Relaxed surfaces of LiSiGaTeS3 (P1)

Miller indices refer to the conventional cell with roughly a = 5.8 Å, b = 5.8 Å, c = 6.5 Å, alpha = 116.4°, beta = 116.4°, gamma = 90.0°. A slab's termination, or an adsorbate's site, needn't be the most stable one. Unless it was free, the lattice is the bulk crystal's, which may come from another functional.

A (10-1) slab (3 Ga, 3 Li, 9 S, 3 Si and 3 Te atoms), relaxed in r2SCAN with the first 9 atoms held:
21
Lattice="5.5857 0 0 -2.7513 5.6291 0 0 0 29.0371" pbc="T T F"
S 1.613 0.945 11.432
Li -0.084 2.542 12.368
Te 1.487 4.793 13.1
S 4.2 2.556 14.528
Si 2.974 4.225 15.039
S 1.384 0.259 15.57
Ga 0.147 2.092 16.189
S 1.663 3.76 16.669
Li -0.033 5.357 17.605
Te 2.037 1.937 7.51
Li 4.929 1.319 7.596
S 1.419 5.392 9.299
Si 2.871 1.432 9.749
S -1.425 3.04 10.434
Ga 2.962 4.922 10.891
Te 4.322 2 18.418
S -1.362 5.359 19.85
Si 0.221 1.503 20.357
Ga 0.548 5.069 20.944
S 1.496 3.069 21.055
S 4.505 0.989 21.982
